Relaxed structures from a DFT study of Bi at the Σ9 (221)[1-10] symmetric tilt grain boundary in fcc Au

They can include metastable forms and reference structures, such as a clean host or a free molecule. Learned potentials proposed many of the starting structures, and made any amorphous part.

A slab (Au114Bi), relaxed in r2SCAN with the first 18 atoms held:
115
Lattice="8.7493 0 0 0 8.7493 0 0 0 38.35" pbc="T T F"
Au 0.727 2.721 17.349
Au 3.644 2.721 17.349
Au 6.56 2.721 17.349
Au 2.186 0.274 17.906
Au 5.102 0.274 17.906
Au 8.019 0.274 17.906
Au 0.727 6.65 18.566
Au 3.644 6.65 18.566
Au 6.56 6.65 18.566
Au 2.186 2.276 19.787
Au 5.102 2.276 19.787
Au 8.019 2.276 19.787
Au 0.727 4.649 20.447
Au 3.644 4.649 20.447
Au 6.56 4.649 20.447
Au 2.186 7.096 21.004
Au 5.102 7.096 21.004
Au 8.019 7.096 21.004
Au 0.708 6.419 6.502
Au 3.625 6.419 6.502
Au 6.541 6.419 6.501
Au 2.166 4.077 6.948
Au 5.083 4.077 6.948
Au 7.999 4.077 6.947
Au 0.709 1.792 7.596
Au 3.625 1.792 7.595
Au 6.541 1.792 7.596
Au 2.167 8.185 8.158
Au 5.083 8.185 8.159
Au 7.999 8.185 8.157
Au 0.705 5.666 9.168
Au 3.621 5.667 9.168
Au 6.538 5.667 9.168
Au 2.165 3.211 9.755
Au 5.08 3.211 9.755
Au 7.997 3.211 9.754
Au 0.709 0.762 10.353
Au 3.625 0.763 10.356
Au 6.542 0.763 10.356
Au 2.166 7.142 11.104
Au 5.082 7.142 11.104
Au 7.999 7.142 11.104
Au 0.713 4.651 11.824
Au 3.63 4.651 11.825
Au 6.546 4.651 11.824
Au 2.173 2.209 12.46
Au 5.091 2.209 12.46
Au 8.008 2.209 12.46
Au 0.717 8.537 13.152
Au 3.633 8.537 13.152
Au 6.55 8.537 13.152
Au 2.178 6.083 13.847
Au 5.095 6.083 13.85
Au 8.011 6.082 13.849
Au 0.723 3.668 14.569
Au 3.639 3.667 14.569
Au 6.556 3.667 14.568
Au 2.181 1.249 15.194
Au 5.097 1.248 15.195
Au 8.014 1.249 15.194
Au 0.724 7.525 15.86
Au 3.64 7.526 15.86
Au 6.557 7.526 15.86
Au 2.186 5.077 16.672
Au 5.102 5.076 16.672
Au 8.018 5.076 16.674
Au 0.729 0.706 21.69
Au 3.644 0.706 21.68
Au 6.561 0.706 21.681
Au 2.187 3.147 22.496
Au 8.013 3.144 22.495
Au 5.099 3.151 22.501
Au 0.721 5.627 23.152
Au 3.646 5.623 23.158
Au 6.55 5.626 23.159
Au 2.187 8.05 23.777
Au 5.096 8.061 23.783
Au 8.007 8.053 23.777
Au 0.718 1.713 24.521
Au 3.644 1.711 24.531
Au 6.544 1.712 24.529
Au 2.176 4.164 25.19
Au 5.092 4.163 25.221
Au 8.006 4.165 25.187
Au 0.717 6.613 25.864
Au 3.643 6.609 25.881
Au 6.538 6.609 25.882
Au 2.178 0.282 26.543
Au 8.003 0.279 26.544
Au 5.091 0.273 26.579
Au 0.714 2.751 27.25
Au 3.619 2.765 27.273
Au 6.557 2.764 27.279
Au 2.19 5.186 27.938
Au 7.984 5.187 27.936
Au 5.087 5.164 27.995
Au 0.712 7.56 28.617
Au 3.603 7.577 28.649
Au 6.567 7.576 28.646
Au 2.173 1.274 29.242
Au 5.083 1.299 29.222
Au 7.995 1.273 29.241
Au 0.708 3.778 29.92
Au 3.644 3.832 30.134
Au 6.522 3.834 30.135
Au 5.084 6.216 30.786
Au 2.2 6.157 30.89
Au 7.971 6.159 30.888
Au 0.709 8.541 31.361
Au 3.607 8.526 31.41
Au 6.563 8.525 31.408
Au 5.085 2.105 31.891
Au 2.224 2.155 31.958
Au 7.943 2.158 31.956
Bi 0.712 4.437 32.741

A slab (Au113Bi), relaxed in r2SCAN with the first 18 atoms held:
114
Lattice="8.7493 0 0 0 8.7493 0 0 0 38.35" pbc="T T F"
Au 0.727 2.721 17.349
Au 3.644 2.721 17.349
Au 6.56 2.721 17.349
Au 2.186 0.274 17.906
Au 5.102 0.274 17.906
Au 8.019 0.274 17.906
Au 0.727 6.65 18.566
Au 3.644 6.65 18.566
Au 6.56 6.65 18.566
Au 2.186 2.276 19.787
Au 5.102 2.276 19.787
Au 8.019 2.276 19.787
Au 0.727 4.649 20.447
Au 3.644 4.649 20.447
Au 6.56 4.649 20.447
Au 2.186 7.096 21.004
Au 5.102 7.096 21.004
Au 8.019 7.096 21.004
Au 0.694 6.416 6.501
Au 3.61 6.416 6.499
Au 6.527 6.416 6.499
Au 2.152 4.074 6.948
Au 7.985 4.074 6.949
Au 5.068 4.074 6.95
Au 0.694 1.788 7.594
Au 3.611 1.788 7.596
Au 6.527 1.788 7.597
Au 2.153 8.181 8.159
Au 5.069 8.181 8.159
Au 7.985 8.181 8.159
Au 0.692 5.663 9.168
Au 3.608 5.664 9.166
Au 6.526 5.665 9.167
Au 2.152 3.208 9.756
Au 5.069 3.209 9.755
Au 7.986 3.208 9.755
Au 0.697 0.76 10.355
Au 3.613 0.76 10.355
Au 6.53 0.76 10.356
Au 2.154 7.138 11.104
Au 5.071 7.139 11.103
Au 7.987 7.139 11.105
Au 0.704 4.649 11.825
Au 3.621 4.649 11.823
Au 6.536 4.649 11.823
Au 2.165 2.207 12.461
Au 5.082 2.207 12.46
Au 7.999 2.208 12.461
Au 0.708 8.535 13.153
Au 3.624 8.535 13.151
Au 6.541 8.535 13.152
Au 2.172 6.081 13.848
Au 5.088 6.082 13.847
Au 8.003 6.082 13.848
Au 0.716 3.667 14.57
Au 3.633 3.667 14.568
Au 6.549 3.668 14.569
Au 2.175 1.248 15.195
Au 5.091 1.248 15.194
Au 8.008 1.248 15.194
Au 0.719 7.525 15.861
Au 3.636 7.526 15.859
Au 6.552 7.526 15.859
Au 2.184 5.077 16.67
Au 5.1 5.078 16.67
Au 8.016 5.077 16.673
Au 0.725 0.701 21.674
Au 3.642 0.701 21.679
Au 6.561 0.701 21.68
Au 2.176 3.156 22.492
Au 5.094 3.151 22.492
Au 8.01 3.155 22.491
Au 0.716 5.627 23.163
Au 3.631 5.631 23.159
Au 6.551 5.631 23.157
Au 2.172 8.043 23.786
Au 5.09 8.045 23.788
Au 8.01 8.042 23.788
Au 0.713 1.713 24.496
Au 3.63 1.712 24.501
Au 6.543 1.713 24.501
Au 2.17 4.174 25.199
Au 5.081 4.175 25.196
Au 7.995 4.175 25.197
Au 0.707 6.579 25.919
Au 3.625 6.582 25.909
Au 6.537 6.583 25.904
Au 2.163 0.266 26.511
Au 5.083 0.27 26.53
Au 8 0.268 26.511
Au 0.7 2.796 27.223
Au 3.62 2.782 27.235
Au 6.53 2.781 27.237
Au 5.077 5.134 28.021
Au 7.99 5.149 28.027
Au 2.158 5.152 28.025
Au 3.611 7.59 28.625
Au 6.535 7.589 28.626
Au 0.699 7.62 28.658
Au 2.143 1.286 29.132
Au 8 1.283 29.132
Au 5.072 1.29 29.166
Au 0.701 3.778 30.212
Au 3.574 3.766 30.218
Au 6.571 3.765 30.217
Au 5.072 6.083 30.75
Au 2.121 6.19 30.775
Au 8.022 6.188 30.77
Au 3.662 8.377 31.462
Au 6.489 8.376 31.466
Au 2.12 1.882 31.803
Au 8.026 1.889 31.8
Au 5.073 2.009 31.823
Bi 0.694 8.158 32.472

A slab (Au114), relaxed in r2SCAN with the first 18 atoms held:
114
Lattice="8.7493 0 0 0 8.7493 0 0 0 38.35" pbc="T T F"
Au 0.727 2.721 17.349
Au 3.644 2.721 17.349
Au 6.56 2.721 17.349
Au 2.186 0.274 17.906
Au 5.102 0.274 17.906
Au 8.019 0.274 17.906
Au 0.727 6.65 18.566
Au 3.644 6.65 18.566
Au 6.56 6.65 18.566
Au 2.186 2.276 19.787
Au 5.102 2.276 19.787
Au 8.019 2.276 19.787
Au 0.727 4.649 20.447
Au 3.644 4.649 20.447
Au 6.56 4.649 20.447
Au 2.186 7.096 21.004
Au 5.102 7.096 21.004
Au 8.019 7.096 21.004
Au 0.679 6.413 6.497
Au 3.596 6.413 6.497
Au 6.512 6.413 6.497
Au 2.138 4.072 6.948
Au 5.054 4.071 6.948
Au 7.97 4.071 6.948
Au 0.68 1.786 7.595
Au 3.596 1.786 7.595
Au 6.513 1.786 7.596
Au 2.139 8.178 8.156
Au 5.055 8.178 8.156
Au 7.971 8.178 8.156
Au 0.68 5.662 9.166
Au 3.597 5.662 9.165
Au 6.513 5.662 9.165
Au 2.139 3.206 9.754
Au 5.056 3.206 9.754
Au 7.972 3.206 9.754
Au 0.684 0.757 10.353
Au 3.6 0.756 10.354
Au 6.517 0.756 10.354
Au 2.143 7.136 11.103
Au 5.059 7.136 11.103
Au 7.976 7.136 11.103
Au 0.693 4.647 11.823
Au 3.61 4.647 11.823
Au 6.526 4.647 11.823
Au 2.155 2.205 12.458
Au 5.071 2.205 12.458
Au 7.987 2.205 12.458
Au 0.697 8.533 13.151
Au 3.614 8.533 13.151
Au 6.53 8.534 13.151
Au 2.162 6.08 13.848
Au 5.078 6.08 13.848
Au 7.995 6.08 13.848
Au 0.709 3.666 14.569
Au 3.626 3.666 14.569
Au 6.542 3.666 14.569
Au 2.168 1.247 15.193
Au 5.084 1.247 15.193
Au 8.001 1.247 15.193
Au 0.714 7.525 15.859
Au 3.63 7.525 15.859
Au 6.546 7.525 15.859
Au 2.182 5.077 16.672
Au 5.099 5.077 16.672
Au 8.015 5.077 16.672
Au 0.723 0.702 21.681
Au 3.64 0.702 21.681
Au 6.556 0.702 21.681
Au 2.17 3.149 22.494
Au 5.087 3.149 22.494
Au 8.003 3.149 22.494
Au 0.708 5.619 23.16
Au 3.624 5.619 23.16
Au 6.54 5.619 23.16
Au 2.166 8.037 23.784
Au 5.082 8.037 23.783
Au 7.998 8.037 23.783
Au 0.701 1.701 24.505
Au 3.618 1.701 24.505
Au 6.534 1.701 24.504
Au 2.153 4.154 25.203
Au 5.069 4.154 25.203
Au 7.986 4.154 25.203
Au 0.694 6.576 25.894
Au 3.61 6.576 25.894
Au 6.527 6.575 25.894
Au 2.149 0.268 26.531
Au 5.065 0.267 26.529
Au 7.981 0.267 26.529
Au 6.514 2.755 27.25
Au 0.682 2.755 27.25
Au 3.598 2.755 27.25
Au 2.14 5.125 27.999
Au 5.056 5.125 27.999
Au 7.973 5.125 27.999
Au 0.679 7.575 28.599
Au 3.595 7.575 28.599
Au 6.512 7.574 28.598
Au 2.135 1.282 29.189
Au 5.052 1.281 29.187
Au 7.968 1.281 29.187
Au 0.681 3.796 30.197
Au 3.597 3.796 30.197
Au 6.514 3.797 30.197
Au 2.139 6.154 30.757
Au 5.055 6.154 30.757
Au 7.972 6.154 30.757
Au 0.681 8.44 31.404
Au 3.597 8.44 31.404
Au 6.513 8.44 31.403
Au 2.139 2.032 31.858
Au 5.055 2.032 31.856
Au 7.972 2.032 31.856
